Relaxed point defects in Cd2SnGeN4 (I-4)

Each is one defect in a periodic cell, named by the atoms that it adds and removes. Nearby atoms may have rearranged, and its site needn't be the most stable one. Unless it was free, the lattice is the bulk crystal's, which may come from another functional.

N in place of one Ge atom (Cd16Ge7N33Sn8, charge -2, atomic moments summing to 0.7 μB), loosely relaxed in r2SCAN:
64
Lattice="-9.993 0 0 0 -9.993 0 -4.9965 -4.9965 9.1622" pbc="T T T"
Sn -7.512 -7.492 0.008
Sn -2.501 -7.515 0.007
Cd -4.967 -5.064 0.042
Cd -9.976 -4.97 0.018
Sn -2.476 -2.448 0.024
N -8.392 -3.807 1.128
N -8.519 -8.812 1.224
N -3.513 -8.809 1.246
N -6.499 -6.158 1.212
N -1.501 -6.156 1.192
N -3.508 -3.825 1.175
N -6.5 -1.135 1.241
N -1.454 -1.154 1.277
Ge -7.523 -9.965 2.313
Ge -2.501 -9.984 2.304
Cd -10.015 -7.478 2.328
Cd -5.03 -7.513 2.332
Ge -7.488 -4.984 2.291
Ge -2.503 -4.985 2.266
Cd -9.913 -2.497 2.259
Cd -4.997 -2.49 2.283
N -3.691 -5.976 3.326
N -11.307 -3.954 3.273
N -8.669 -10.958 3.416
N -3.688 -10.973 3.375
N -11.344 -8.986 3.4
N -6.419 -8.944 3.449
N -8.673 -5.962 3.373
N -6.328 -3.987 3.371
Cd -2.524 -2.541 4.517
Sn -10.059 -10.017 4.621
Sn -5.027 -9.972 4.579
Cd -12.489 -7.457 4.609
Sn -10.067 -4.999 4.595
Sn -5 -5.003 4.576
Cd -7.505 -2.502 4.588
Cd -7.64 -7.462 4.715
N -11.111 -6.252 5.742
N -11.038 -11.393 5.778
N -6.011 -11.315 5.794
N -3.997 -8.674 5.803
N -5.994 -6.347 5.781
N -9.006 -3.655 5.771
N -4.027 -3.648 5.782
N -9.249 -8.597 6.049
Cd -12.527 -10.056 6.819
Cd -12.48 -4.971 6.836
Ge -10.005 -12.517 6.866
Ge -5.013 -12.489 6.871
Cd -7.467 -10.008 6.941
Ge -4.994 -7.501 6.871
Cd -7.519 -5.001 6.863
N -9.973 -7.977 6.975
N -10.929 -8.557 7.675
N -8.828 -11.502 7.932
N -13.808 -6.512 7.945
N -11.166 -13.468 7.979
N -6.162 -13.492 7.951
N -13.843 -11.491 7.959
N -6.166 -8.489 7.955
N -8.735 -6.374 8.056
Sn -12.366 -7.452 9.066
Cd -10.002 -5 9.135
Cd -14.985 -5.006 9.158

N in place of one Sn atom (Cd16Ge8N33Sn7, charge +1), loosely relaxed in r2SCAN:
64
Lattice="-9.993 0 0 0 -9.993 0 -4.9965 -4.9965 9.1622" pbc="T T T"
Cd -0.015 -9.987 0.014
Sn -2.48 -7.505 0.037
Cd -9.97 -4.995 0.024
Sn -2.508 -2.526 0.002
Cd -4.994 -5.014 0.063
Sn -7.567 -2.505 0.061
N -3.589 -8.889 1.093
N -8.512 -8.799 1.222
N -6.541 -6.153 1.229
N -1.496 -6.14 1.222
N -3.511 -3.819 1.244
N -1.524 -1.172 1.197
N -8.575 -3.78 1.333
N -6.628 -1.146 1.333
Ge -2.511 -9.949 2.27
Cd -4.989 -7.501 2.258
Ge -7.534 -5.003 2.333
Ge -2.503 -4.992 2.314
Cd -5.019 -2.483 2.304
Ge -7.551 -9.868 2.394
Cd -10.035 -7.549 2.393
Cd -10.07 -2.388 2.438
N -11.391 -8.957 3.285
N -3.676 -10.984 3.354
N -6.326 -8.958 3.423
N -8.67 -6.028 3.421
N -3.691 -5.994 3.361
N -11.341 -3.999 3.435
N -6.349 -3.992 3.378
N -8.944 -10.748 3.841
Cd -12.445 -12.397 4.549
Cd -2.509 -7.568 4.497
Sn -4.977 -9.991 4.588
Cd -7.541 -7.536 4.626
Sn -10.007 -5.031 4.609
Sn -4.999 -4.994 4.581
Cd -7.491 -2.536 4.61
N -9.589 -10.225 4.94
N -9.147 -9.077 5.543
N -10.562 -11.026 5.564
N -5.996 -11.343 5.759
N -3.999 -8.663 5.802
N -11.001 -6.418 5.771
N -6.011 -6.338 5.795
N -8.979 -3.687 5.8
N -3.966 -3.637 5.76
Cd -12.407 -9.987 6.743
Ge -9.878 -12.432 6.842
Cd -12.504 -5.014 6.832
Ge -4.979 -12.49 6.854
Cd -7.401 -10.036 6.928
Ge -10.115 -7.631 6.852
Ge -4.99 -7.496 6.868
Cd -7.491 -5.026 6.908
N -11.178 -13.383 7.821
N -8.862 -6.645 7.846
N -6.151 -13.474 7.947
N -13.783 -11.441 7.88
N -6.165 -8.498 7.942
N -8.78 -11.451 7.969
N -11.223 -8.551 8.015
N -13.826 -6.488 7.954
Sn -12.503 -12.464 9.14
Cd -10.083 -5.045 9.072

N in place of one Sn atom (Cd16Ge8N33Sn7, charge -1), loosely relaxed in r2SCAN:
64
Lattice="-9.993 0 0 0 -9.993 0 -4.9965 -4.9965 9.1622" pbc="T T T"
Cd -9.998 -9.995 0.012
Sn -2.452 -7.481 0.047
Cd -5.014 -4.982 0.033
Cd -0.035 -4.998 0.015
Sn -7.52 -2.481 0.03
N -6.396 -1.092 1.079
N -8.462 -8.82 1.172
N -6.483 -6.185 1.239
N -8.502 -3.863 1.211
N -3.47 -3.855 1.224
N -1.496 -1.196 1.226
N -3.351 -8.842 1.339
N -1.432 -6.221 1.329
Ge -7.476 -10.039 2.25
Cd -4.967 -7.517 2.304
Ge -7.498 -5.013 2.302
Ge -2.474 -5.003 2.332
Cd -5.007 -2.486 2.252
Ge -2.4 -10.09 2.432
Cd -9.939 -7.649 2.444
Cd -9.962 -2.448 2.374
N -8.606 -11.021 3.259
N -6.321 -9.004 3.347
N -6.306 -4.01 3.346
N -3.668 -11.03 3.412
N -8.657 -6.003 3.418
N -3.642 -6.012 3.399
N -11.326 -3.97 3.408
N -11.067 -9.238 3.797
Cd -7.496 -12.42 4.475
Cd -12.431 -12.439 4.633
Sn -5.013 -9.999 4.581
Cd -7.579 -7.616 4.557
Cd -12.462 -7.539 4.574
Sn -9.989 -4.971 4.604
Sn -5.002 -5.007 4.581
N -10.247 -9.872 4.838
N -9.382 -8.971 5.533
N -10.866 -10.913 5.595
N -6.013 -11.324 5.791
N -4.035 -8.637 5.768
N -6.061 -6.352 5.759
N -11.021 -6.307 5.796
N -3.996 -3.652 5.79
N -8.994 -3.57 5.752
Cd -7.595 -9.978 6.726
Ge -9.911 -12.31 6.784
Ge -10.108 -7.591 6.808
Cd -7.518 -4.973 6.834
Ge -5.016 -12.488 6.863
Cd -12.553 -9.962 6.852
Ge -5.043 -7.495 6.855
Cd -12.497 -4.976 6.89
N -11.132 -13.326 7.816
N -8.834 -6.598 7.817
N -6.175 -13.495 7.95
N -13.847 -11.477 7.933
N -6.225 -8.534 7.897
N -13.86 -6.506 7.945
N -8.773 -11.434 7.979
N -11.223 -8.523 7.973
Cd -9.901 -14.92 9.047
Sn -12.486 -12.453 9.135
Sn -7.515 -7.508 9.146

N in place of one Sn atom (Cd16Ge8N33Sn7, charge -3), loosely relaxed in r2SCAN:
64
Lattice="-9.993 0 0 0 -9.993 0 -4.9965 -4.9965 9.1622" pbc="T T T"
Cd -9.982 -10.004 0.049
Cd -9.953 -4.986 0.014
Cd -4.98 -5.014 0.014
Sn -7.526 -2.509 0.033
Sn -2.467 -7.534 0.082
N -3.675 -8.932 1.011
N -8.484 -8.797 1.227
N -6.512 -6.139 1.229
N -1.497 -6.098 1.206
N -3.517 -3.808 1.227
N -1.552 -1.179 1.173
N -8.557 -3.773 1.312
N -6.632 -1.143 1.326
Ge -2.577 -9.947 2.201
Cd -4.993 -7.527 2.26
Ge -7.518 -4.985 2.321
Ge -2.499 -4.965 2.305
Cd -5.031 -2.47 2.29
Cd -9.994 -7.523 2.353
Ge -7.622 -9.933 2.452
Cd -10.024 -2.3 2.473
N -11.525 -8.806 3.065
N -3.683 -10.989 3.343
N -3.697 -5.971 3.34
N -6.337 -8.97 3.417
N -8.651 -6.015 3.407
N -11.332 -3.966 3.42
N -6.352 -3.98 3.391
N -8.841 -10.791 3.839
Cd -2.513 -7.563 4.491
Cd -7.509 -12.46 4.602
Cd -12.371 -12.322 4.603
Sn -4.984 -9.995 4.587
Sn -9.996 -5.012 4.596
Sn -4.995 -4.98 4.58
Cd -7.582 -7.576 4.653
N -9.771 -10.099 4.834
N -10.547 -11.047 5.587
N -9.062 -9.078 5.682
N -10.991 -6.421 5.737
N -5.947 -11.355 5.795
N -3.988 -8.668 5.803
N -6.004 -6.344 5.778
N -8.948 -3.718 5.816
N -3.941 -3.636 5.759
Cd -12.375 -10.035 6.713
Ge -10.047 -7.701 6.746
Ge -9.85 -12.404 6.814
Cd -12.474 -5.026 6.819
Ge -4.951 -12.501 6.878
Cd -7.436 -10.05 6.883
Ge -4.986 -7.498 6.863
Cd -7.479 -5.03 6.92
N -11.176 -13.37 7.781
N -8.864 -6.661 7.806
N -13.771 -11.457 7.916
N -6.142 -8.504 7.94
N -13.818 -6.49 7.945
N -6.124 -13.491 7.972
N -8.748 -11.498 8.01
N -11.202 -8.553 7.96
Cd -10.144 -5.09 8.988
Sn -12.463 -12.477 9.147
Sn -7.512 -7.525 9.127

N in place of one Sn atom (Cd16Ge8N33Sn7, charge +2, atomic moments summing to 0.7 μB), loosely relaxed in r2SCAN:
64
Lattice="-9.993 0 0 0 -9.993 0 -4.9965 -4.9965 9.1622" pbc="T T T"
Sn -2.478 -7.499 0.018
Cd -9.963 -4.994 0.03
Cd -4.993 -5.014 0.07
Sn -7.561 -2.508 0.068
N -3.595 -8.876 1.09
N -8.506 -8.81 1.213
N -6.545 -6.154 1.226
N -1.495 -6.156 1.232
N -3.501 -3.826 1.247
N -1.513 -1.18 1.192
N -8.571 -3.781 1.339
N -6.607 -1.15 1.332
Ge -2.578 -10.008 2.2
Cd -9.958 -7.483 2.331
Cd -5.004 -7.49 2.259
Ge -7.523 -4.999 2.338
Ge -2.5 -4.999 2.321
Cd -5.012 -2.498 2.309
Ge -7.525 -9.866 2.377
Cd -10.066 -2.414 2.44
N -11.5 -8.817 3.128
N -3.663 -10.988 3.371
N -6.321 -8.959 3.426
N -8.651 -6.018 3.439
N -3.692 -6.002 3.361
N -11.339 -4.009 3.442
N -6.34 -3.991 3.382
N -8.989 -10.719 3.843
Cd -12.447 -12.423 4.564
Sn -4.983 -9.996 4.594
Cd -7.532 -7.538 4.635
Cd -2.546 -7.519 4.56
Sn -10 -5.029 4.619
Sn -5 -4.999 4.587
Cd -7.495 -2.542 4.608
N -9.581 -10.225 4.976
N -9.167 -9.055 5.547
N -10.566 -11.015 5.591
N -6.002 -11.35 5.755
N -3.993 -8.677 5.806
N -10.989 -6.428 5.773
N -6.004 -6.347 5.8
N -8.98 -3.678 5.803
N -3.965 -3.647 5.767
Ge -9.88 -12.43 6.846
Cd -12.419 -9.993 6.783
Cd -12.501 -5.019 6.836
Ge -4.983 -12.498 6.853
Cd -7.39 -10.043 6.939
Ge -10.109 -7.637 6.867
Ge -4.984 -7.502 6.873
Cd -7.489 -5.031 6.898
N -11.177 -13.385 7.821
N -6.153 -13.484 7.945
N -13.795 -11.45 7.887
N -6.157 -8.506 7.945
N -8.857 -6.641 7.853
N -8.783 -11.446 7.968
N -11.219 -8.554 8.025
N -13.816 -6.498 7.954
Sn -12.499 -12.463 9.133
Cd -10.092 -5.049 9.051
Sn -7.503 -7.537 9.16
Cd -5 -4.999 9.158

Cd in place of one N atom (Cd17Ge8N31Sn8, charge +1), loosely relaxed in r2SCAN:
64
Lattice="-9.993 0 0 0 -9.993 0 -4.9965 -4.9965 9.1622" pbc="T T T"
Cd -4.995 -9.979 0.021
Sn -7.674 -7.46 0.026
Cd -5.026 -5.002 0.034
Sn -7.45 -2.528 0.033
N -1.57 -6.045 1.117
N -1.397 -1.136 1.118
N -3.444 -8.817 1.198
N -6.548 -6.19 1.228
N -8.479 -3.845 1.228
N -3.51 -3.782 1.189
N -6.41 -1.237 1.253
Cd -9.417 -9.157 1.503
Ge -2.43 -9.992 2.226
Cd -5.003 -7.505 2.245
Ge -7.468 -4.979 2.322
Ge -2.545 -4.936 2.268
Cd -9.97 -2.516 2.285
Cd -4.928 -2.51 2.338
Ge -7.373 -10.19 2.448
Cd -10.24 -6.939 2.557
N -11.11 -9.018 3.231
N -3.546 -10.977 3.339
N -3.645 -6.008 3.338
N -6.266 -9.023 3.387
N -11.326 -3.992 3.35
N -6.278 -4.007 3.385
N -8.606 -11.16 3.521
N -8.602 -5.899 3.516
Cd -12.444 -7.489 4.543
Cd -12.468 -12.491 4.6
Sn -9.926 -10.048 4.649
Sn -4.897 -10.008 4.554
Cd -7.449 -7.524 4.59
Sn -4.955 -5.02 4.586
Sn -10.024 -4.894 4.667
Cd -7.438 -2.617 4.706
N -5.955 -11.299 5.732
N -3.906 -8.658 5.722
N -11.007 -11.323 5.822
N -8.968 -8.651 5.8
N -10.982 -6.337 5.782
N -5.952 -6.329 5.832
N -3.97 -3.678 5.802
N -9.057 -3.624 5.9
Ge -4.963 -12.438 6.81
Cd -7.467 -10.02 6.845
Ge -4.934 -7.574 6.811
Cd -7.604 -5.033 6.777
Cd -12.442 -9.953 6.872
Ge -9.98 -7.499 6.875
Cd -12.438 -4.973 6.898
Ge -10.046 -12.446 6.971
N -6.232 -13.407 7.814
N -13.819 -11.398 7.85
N -6.138 -8.502 7.902
N -13.734 -6.576 7.893
N -8.84 -11.445 7.978
N -11.129 -8.491 7.961
N -8.829 -6.491 7.959
N -11.215 -13.447 8.059
Cd -5.306 -5.23 8.452
Sn -7.495 -12.467 9.134
Cd -14.957 -9.964 9.116
Sn -7.477 -7.513 9.122

Cd in place of one N atom (Cd17Ge8N31Sn8, charge +3), loosely relaxed in r2SCAN:
64
Lattice="-9.993 0 0 0 -9.993 0 -4.9965 -4.9965 9.1622" pbc="T T T"
Cd -5.023 -5.023 0.023
Sn -7.465 -2.536 0.004
Sn -7.625 -7.574 0.063
N -1.546 -6.085 1.103
N -1.376 -1.123 1.113
N -3.448 -8.823 1.181
N -6.547 -6.23 1.223
N -8.462 -3.854 1.213
N -3.482 -3.809 1.154
N -6.393 -1.212 1.194
Cd -9.383 -9.44 1.602
Ge -2.441 -9.995 2.212
Cd -4.961 -7.492 2.219
Ge -2.523 -4.97 2.243
Cd -10.001 -2.591 2.229
Ge -7.463 -5.004 2.302
Cd -4.876 -2.556 2.318
Cd -10.187 -7.047 2.474
Ge -7.088 -10.337 2.604
N -11.15 -9.009 3.232
N -8.684 -10.954 3.291
N -3.557 -10.99 3.319
N -3.642 -6.008 3.326
N -11.324 -4.015 3.332
N -6.202 -9.004 3.435
N -6.288 -3.995 3.36
N -8.604 -5.942 3.465
Cd -12.434 -7.472 4.534
Sn -4.808 -10.006 4.608
Cd -7.453 -7.505 4.609
Sn -4.953 -5.017 4.565
Sn -10.017 -4.938 4.619
Cd -12.46 -2.525 4.57
Sn -9.981 -9.992 4.666
Cd -7.446 -2.597 4.677
N -5.946 -11.297 5.712
N -11.015 -11.331 5.791
N -8.955 -8.658 5.799
N -3.848 -8.661 5.774
N -10.959 -6.346 5.777
N -5.935 -6.334 5.814
N -3.971 -3.678 5.778
N -9.054 -3.596 5.802
Cd -7.622 -5.03 6.732
Ge -4.967 -12.462 6.803
Ge -4.92 -7.566 6.816
Cd -12.436 -4.992 6.848
Ge -10.043 -12.458 6.93
Cd -12.434 -10.014 6.945
Cd -7.459 -10.019 6.853
Ge -9.968 -7.503 6.878
N -6.271 -13.407 7.769
N -13.811 -11.505 7.92
N -8.848 -11.455 7.943
N -6.112 -8.515 7.895
N -13.737 -6.548 7.897
N -8.796 -6.498 7.936
N -11.196 -13.487 8.01
N -11.12 -8.492 7.966
Cd -5.308 -5.189 8.408
Sn -7.508 -12.471 9.11
Cd -14.941 -9.99 9.103
Sn -7.448 -7.518 9.104
Cd -9.938 -4.978 9.122

Cd in place of one N atom (Cd17Ge8N31Sn8, charge +5), loosely relaxed in r2SCAN:
64
Lattice="-9.993 0 0 0 -9.993 0 -4.9965 -4.9965 9.1622" pbc="T T T"
Sn -2.519 -7.462 0.003
Cd -0.071 -4.958 0.015
Sn -7.481 -2.657 0.011
Sn -2.55 -2.558 0.006
Cd -7.878 -9.671 0.08
N -3.464 -8.821 1.22
N -1.527 -6.14 1.195
N -8.512 -3.882 1.238
N -3.523 -3.845 1.249
N -6.546 -1.132 1.189
N -6.428 -6.13 1.278
N -1.563 -1.252 1.263
Ge -2.496 -9.998 2.3
Cd -4.966 -7.538 2.295
Ge -7.49 -4.983 2.335
Ge -2.517 -5.011 2.31
Cd -10.029 -2.554 2.274
Cd -10.113 -7.382 2.382
Cd -4.908 -2.532 2.386
Ge -7.253 -10.334 2.708
N -11.252 -9.016 3.316
N -8.714 -11.078 3.42
N -3.668 -10.952 3.4
N -8.626 -6.056 3.354
N -3.684 -6.014 3.373
N -11.329 -4.031 3.377
N -6.337 -3.965 3.387
N -6.291 -9.008 3.456
Cd -2.483 -7.508 4.507
Sn -9.976 -5.026 4.542
Cd -2.477 -2.498 4.531
Sn -9.994 -9.984 4.623
Cd -7.483 -7.489 4.648
Sn -5.004 -5.001 4.57
Sn -4.915 -9.975 4.694
Cd -7.485 -2.584 4.702
N -10.955 -6.389 5.732
N -11.018 -11.339 5.787
N -6.002 -11.318 5.793
N -8.972 -8.678 5.811
N -3.96 -8.567 5.826
N -5.986 -6.294 5.83
N -9.033 -3.707 5.802
N -3.997 -3.644 5.76
Cd -12.451 -5.022 6.523
Ge -9.984 -12.486 6.833
Ge -4.987 -12.49 6.833
Cd -12.439 -9.892 6.751
Cd -7.555 -5.017 6.83
Cd -7.477 -9.985 6.875
Ge -9.975 -7.505 6.866
Ge -4.999 -7.453 6.902
N -6.178 -13.431 7.93
N -8.846 -11.505 7.925
N -13.879 -11.348 7.862
N -8.829 -6.508 7.949
N -11.202 -13.486 7.983
N -11.123 -8.528 7.953
N -6.158 -8.455 7.953
N -13.759 -6.444 8.028
Sn -12.34 -12.03 8.928
Cd -5.474 -5.16 8.95
Cd -9.9 -9.982 9.149
Cd -9.855 -14.98 9.15

Cd in place of one N atom (Cd17Ge8N31Sn8, charge +2, atomic moments summing to 0.7 μB), loosely relaxed in r2SCAN:
64
Lattice="-9.993 0 0 0 -9.993 0 -4.9965 -4.9965 9.1622" pbc="T T T"
Cd -5.031 -5.006 0.038
Sn -7.459 -2.522 0.028
Sn -7.66 -7.534 0.062
N -1.559 -6.065 1.124
N -1.389 -1.11 1.124
N -3.457 -8.81 1.2
N -6.56 -6.21 1.231
N -8.476 -3.842 1.225
N -3.494 -3.788 1.176
N -6.394 -1.217 1.229
Cd -9.46 -9.375 1.596
Ge -2.455 -9.986 2.231
Cd -4.98 -7.478 2.244
Ge -7.472 -4.986 2.317
Ge -2.535 -4.946 2.264
Cd -9.996 -2.557 2.263
Cd -4.911 -2.53 2.333
Ge -7.226 -10.197 2.494
Cd -10.198 -7.005 2.506
N -3.565 -10.982 3.337
N -11.151 -9.008 3.251
N -3.649 -5.992 3.344
N -8.659 -11.026 3.395
N -6.225 -8.987 3.426
N -11.33 -3.996 3.352
N -6.297 -3.99 3.379
N -8.609 -5.918 3.494
Cd -12.445 -7.47 4.547
Sn -4.861 -10.002 4.591
Cd -7.456 -7.503 4.615
Sn -4.965 -5.004 4.583
Sn -10.023 -4.912 4.648
Cd -12.471 -2.506 4.595
Sn -9.965 -10.008 4.678
Cd -7.47 -2.563 4.659
N -5.963 -11.293 5.73
N -11.021 -11.32 5.82
N -3.878 -8.657 5.756
N -8.965 -8.645 5.813
N -10.974 -6.332 5.79
N -5.946 -6.322 5.833
N -3.98 -3.67 5.8
N -9.059 -3.593 5.845
Ge -4.978 -12.444 6.815
Ge -4.929 -7.565 6.819
Cd -7.617 -5.01 6.752
Cd -12.45 -9.982 6.929
Cd -7.468 -10.013 6.861
Ge -9.978 -7.49 6.887
Cd -12.443 -4.974 6.876
Ge -10.051 -12.448 6.958
N -6.259 -13.398 7.805
N -13.824 -11.459 7.906
N -6.127 -8.501 7.907
N -13.738 -6.558 7.902
N -8.809 -6.483 7.95
N -11.21 -13.466 8.042
N -8.852 -11.445 7.97
N -11.127 -8.484 7.973
Cd -5.305 -5.194 8.417
Sn -7.509 -12.462 9.132
Cd -14.955 -9.971 9.117
Sn -7.463 -7.505 9.119
Cd -9.961 -14.967 9.151

Cd in place of one N atom (Cd17Ge8N31Sn8, charge +4, atomic moments summing to 0.7 μB), loosely relaxed in r2SCAN:
64
Lattice="-9.993 0 0 0 -9.993 0 -4.9965 -4.9965 9.1622" pbc="T T T"
Cd -0.06 -4.963 0.003
Sn -7.478 -2.651 0.011
Sn -2.547 -2.556 0.001
Cd -7.971 -9.68 0.231
N -3.466 -8.824 1.208
N -1.515 -6.154 1.188
N -8.51 -3.878 1.239
N -3.516 -3.854 1.235
N -6.523 -1.167 1.216
N -6.434 -6.12 1.255
N -1.555 -1.249 1.261
Ge -2.494 -9.994 2.296
Cd -4.976 -7.526 2.275
Cd -10.061 -7.418 2.327
Ge -7.481 -4.987 2.328
Ge -2.509 -5.019 2.297
Cd -10.018 -2.545 2.276
Cd -4.902 -2.54 2.383
Ge -7.239 -10.333 2.719
N -11.247 -9.008 3.308
N -8.63 -6.054 3.348
N -8.7 -11.08 3.437
N -3.656 -10.953 3.399
N -3.679 -6.017 3.364
N -11.329 -4.031 3.362
N -6.33 -3.974 3.39
N -6.273 -9.003 3.463
Cd -2.467 -7.498 4.507
Sn -9.987 -5.029 4.537
Cd -12.465 -2.506 4.538
Sn -9.992 -9.98 4.621
Cd -7.476 -7.484 4.643
Sn -4.988 -5.002 4.574
Sn -4.895 -9.966 4.694
Cd -7.48 -2.591 4.712
N -10.965 -6.371 5.748
N -11.011 -11.335 5.778
N -5.994 -11.307 5.778
N -8.973 -8.666 5.804
N -3.941 -8.561 5.829
N -5.977 -6.295 5.828
N -9.047 -3.703 5.788
N -3.991 -3.645 5.766
Cd -12.445 -4.999 6.617
Ge -10 -12.491 6.844
Ge -4.987 -12.476 6.828
Cd -12.429 -9.912 6.771
Cd -7.568 -5.018 6.806
Cd -7.474 -9.984 6.866
Ge -9.978 -7.497 6.864
Ge -4.985 -7.449 6.905
N -13.866 -11.341 7.843
N -6.211 -13.42 7.883
N -8.843 -11.494 7.91
N -11.122 -8.518 7.949
N -6.153 -8.454 7.95
N -11.197 -13.475 7.972
N -8.832 -6.503 7.953
N -13.766 -6.44 8.04
Cd -5.513 -5.137 8.926
Sn -12.42 -12.124 8.997
Cd -9.891 -14.971 9.142
Sn -7.522 -12.456 9.147
Cd -9.922 -9.99 9.139

Cd in place of one Ge atom (Cd17Ge7N32Sn8, charge -2), relaxed in r2SCAN:
64
Lattice="-9.993 0 0 0 -9.993 0 -4.9965 -4.9965 9.1622" pbc="T T T"
Cd -4.995 -9.966 0.03
Cd -0.004 -9.986 0
Sn -7.505 -7.476 0.02
Sn -2.489 -7.507 0.019
Cd -9.991 -4.999 0.002
Cd -4.996 -5.015 0.025
Sn -7.548 -2.558 0.025
Sn -2.453 -2.438 0.017
N -8.504 -8.823 1.216
N -1.488 -6.165 1.219
N -3.477 -3.814 1.175
N -6.517 -1.179 1.174
N -3.471 -8.798 1.27
N -6.524 -6.18 1.265
N -8.556 -3.852 1.277
N -1.448 -1.139 1.267
Cd -4.998 -2.498 2.23
Ge -7.494 -10.014 2.264
Ge -2.478 -9.991 2.315
Cd -9.992 -7.495 2.343
Cd -5.002 -7.491 2.286
Ge -7.517 -4.997 2.317
Ge -2.497 -4.975 2.264
Cd -9.998 -2.492 2.29
N -8.639 -11.042 3.31
N -6.306 -9.019 3.312
N -3.692 -5.966 3.31
N -11.348 -3.94 3.31
N -3.671 -11.001 3.359
N -11.309 -9.013 3.403
N -8.678 -5.975 3.405
N -6.323 -3.986 3.361
Cd -2.525 -7.493 4.538
Sn -9.934 -10.035 4.563
Sn -5.014 -10.003 4.56
Cd -7.475 -7.496 4.551
Sn -4.98 -4.984 4.563
Sn -10.049 -4.945 4.56
Cd -7.49 -2.492 4.571
Cd -2.505 -2.499 4.574
N -8.791 -8.82 5.647
N -11.213 -6.154 5.633
N -10.985 -11.347 5.774
N -5.983 -11.337 5.786
N -4.023 -8.664 5.76
N -5.967 -6.327 5.761
N -8.998 -3.641 5.777
N -4.011 -3.65 5.789
Cd -12.518 -10.018 6.834
Cd -7.467 -4.971 6.834
Ge -9.992 -12.49 6.878
Ge -4.998 -12.49 6.872
Cd -7.472 -10.012 6.893
Cd -10.009 -7.484 6.879
Ge -4.994 -7.496 6.864
Cd -12.516 -4.968 6.9
N -11.162 -13.46 7.981
N -6.154 -13.474 7.955
N -13.836 -11.503 7.955
N -8.822 -11.513 7.977
N -6.143 -8.486 7.965
N -13.843 -6.501 7.965
N -11.341 -8.709 8.104
N -8.654 -6.276 8.099

Cd in place of one Ge atom (Cd17Ge7N32Sn8, charge -1, atomic moments summing to 0.8 μB), relaxed in r2SCAN:
64
Lattice="-9.993 0 0 0 -9.993 0 -4.9965 -4.9965 9.1622" pbc="T T T"
Cd -4.998 -9.971 0.017
Cd -0.002 -9.982 0
Sn -7.506 -7.481 0.017
Sn -2.49 -7.506 0.017
Cd -9.988 -5.003 0.008
Cd -4.998 -5.021 0.032
Sn -7.544 -2.541 0.009
Sn -2.436 -2.455 0.033
N -8.505 -8.822 1.219
N -3.481 -8.816 1.249
N -1.494 -6.165 1.218
N -3.483 -3.815 1.178
N -6.511 -1.178 1.175
N -6.523 -6.183 1.261
N -8.538 -3.842 1.263
N -1.445 -1.139 1.271
Cd -4.998 -2.501 2.239
Ge -7.494 -10.006 2.264
Ge -2.482 -9.992 2.315
Cd -9.994 -7.49 2.332
Cd -4.999 -7.496 2.284
Ge -7.512 -4.997 2.315
Ge -2.5 -4.977 2.266
Cd -9.986 -2.491 2.292
N -8.638 -11.024 3.33
N -6.317 -9.013 3.33
N -3.693 -5.971 3.313
N -11.343 -3.938 3.305
N -3.674 -10.998 3.359
N -11.318 -9.001 3.402
N -8.681 -5.973 3.402
N -6.325 -3.987 3.36
Cd -7.47 -7.482 4.541
Cd -2.532 -7.485 4.546
Sn -9.97 -10.043 4.562
Sn -5.009 -10.004 4.567
Sn -4.985 -4.985 4.562
Sn -10.046 -4.937 4.558
Cd -7.484 -2.497 4.574
Cd -2.51 -2.503 4.569
N -11.199 -6.156 5.646
N -8.786 -8.83 5.656
N -10.995 -11.348 5.781
N -5.987 -11.336 5.788
N -4.022 -8.66 5.764
N -5.976 -6.328 5.763
N -8.997 -3.64 5.779
N -4.017 -3.647 5.783
Cd -12.534 -10.028 6.837
Cd -7.452 -4.955 6.829
Ge -9.993 -12.492 6.881
Ge -4.998 -12.49 6.874
Cd -7.456 -10.034 6.914
Cd -10 -7.475 6.878
Ge -4.997 -7.496 6.863
Cd -12.528 -4.96 6.891
N -11.164 -13.471 7.976
N -6.153 -13.474 7.958
N -13.838 -11.505 7.959
N -8.827 -11.511 7.978
N -6.143 -8.49 7.964
N -13.845 -6.495 7.958
N -11.328 -8.706 8.082
N -8.637 -6.293 8.083

Cd in place of one Sn atom (Cd17Ge8N32Sn7, charge -2), relaxed in r2SCAN:
64
Lattice="-9.993 0 0 0 -9.993 0 -4.9965 -4.9965 9.1622" pbc="T T T"
Cd -9.994 -9.993 0.033
Sn -2.506 -7.499 0
Sn -7.489 -2.498 0
N -8.466 -8.84 1.209
N -3.539 -8.82 1.178
N -6.49 -6.159 1.201
N -1.506 -6.153 1.192
N -8.49 -3.842 1.195
N -3.504 -3.835 1.204
N -6.458 -1.176 1.176
N -1.527 -1.156 1.21
Ge -7.477 -10.037 2.285
Ge -2.515 -9.953 2.285
Cd -9.99 -7.535 2.303
Cd -4.995 -7.491 2.287
Ge -7.494 -4.997 2.279
Ge -2.499 -5.001 2.28
Cd -9.995 -2.455 2.313
Cd -5.001 -2.502 2.286
N -8.587 -11.073 3.283
N -11.404 -8.902 3.277
N -3.679 -10.989 3.359
N -6.313 -8.997 3.357
N -8.663 -5.993 3.352
N -3.665 -5.986 3.371
N -11.323 -4.003 3.35
N -6.331 -4.007 3.369
Cd -12.473 -12.474 4.576
Cd -7.518 -12.471 4.576
Cd -9.998 -9.985 4.582
Sn -4.996 -9.994 4.587
Cd -12.471 -7.513 4.578
Cd -7.513 -7.514 4.579
Sn -9.993 -4.999 4.574
Sn -4.998 -4.997 4.58
N -5.994 -11.326 5.806
N -4.001 -8.662 5.808
N -10.989 -6.318 5.804
N -5.986 -6.331 5.79
N -8.999 -3.679 5.801
N -4.01 -3.663 5.789
N -11.081 -11.407 5.875
N -8.907 -8.577 5.88
Cd -12.45 -9.993 6.843
Cd -7.539 -9.999 6.843
Ge -10.037 -12.512 6.875
Ge -4.996 -12.494 6.881
Ge -9.949 -7.478 6.881
Ge -4.998 -7.495 6.882
Cd -12.496 -4.995 6.865
Cd -7.494 -5 6.866
N -8.84 -11.521 7.95
N -11.172 -13.531 7.982
N -6.162 -13.497 7.957
N -13.835 -11.498 7.966
N -11.15 -8.468 7.951
N -6.157 -8.488 7.964
N -13.826 -6.49 7.957
N -8.818 -6.454 7.987
Cd -9.992 -9.993 9.124
Cd -9.996 -14.988 9.161
Sn -12.49 -12.498 9.16
Cd -4.998 -9.992 9.158
Sn -7.497 -7.49 9.161
